Relaxed crystal structures

CeEuRu6B4 (Pmmm), relaxed in r2SCAN:
{"group": "Pmmm", "cell": {"a": 2.991, "b": 5.54, "c": 9.572}, "sites": [["Ce", "1a", 0, 0, 0], ["Eu", "1g", 0, 0.5, 0.5], ["Ru", "1d", 0.5, 0, 0.5], ["Ru", "1f", 0.5, 0.5, 0], ["Ru", "4v", 0.5, 0.2488, 0.2477], ["B", "2q", 0, 0, 0.3326], ["B", "2r", 0, 0.5, 0.1667]]}

LaRu3B2 (P6/mmm), relaxed in PBE:
{"group": "P6/mmm", "cell": {"a": 5.604, "c": 3.028}, "sites": [["La", "1a", 0, 0, 0], ["Ru", "3g", 0.5, 0, 0.5], ["B", "2c", "1/3", "2/3", 0]]}

Ru2VGe (Fm-3m), relaxed in r2SCAN:
{"group": "Fm-3m", "cell": {"a": 5.983}, "sites": [["V", "4a", 0, 0, 0], ["Ge", "4b", 0.5, 0.5, 0.5], ["Ru", "8c", 0.25, 0.25, 0.25]]}

RuOsIr2 (R3m), relaxed in r2SCAN:
{"group": "R3m", "cell": {"a": 2.72, "c": 26.22}, "sites": [["Ir", "3a", 0, 0, 0], ["Os", "3a", 0, 0, 0.1628], ["Ru", "3a", 0, 0, 0.4161], ["Ir", "3a", 0, 0, 0.579]]}

Ru2Os2Ir3 (P-3m1), relaxed in r2SCAN:
{"group": "P-3m1", "cell": {"a": 2.718, "c": 15.263}, "sites": [["Ir", "1a", 0, 0, 0], ["Ir", "2d", "1/3", "2/3", 0.1468], ["Ru", "2d", "1/3", "2/3", 0.7102], ["Os", "2d", "1/3", "2/3", 0.4295]]}

RuIr2Zn (I-4m2), relaxed in r2SCAN:
{"group": "I-4m2", "cell": {"a": 3.79, "c": 7.696}, "sites": [["Ru", "2a", 0, 0, 0], ["Ir", "2b", 0, 0, 0.5], ["Ir", "2c", 0, 0.5, 0.25], ["Zn", "2d", 0, 0.5, 0.75]]}
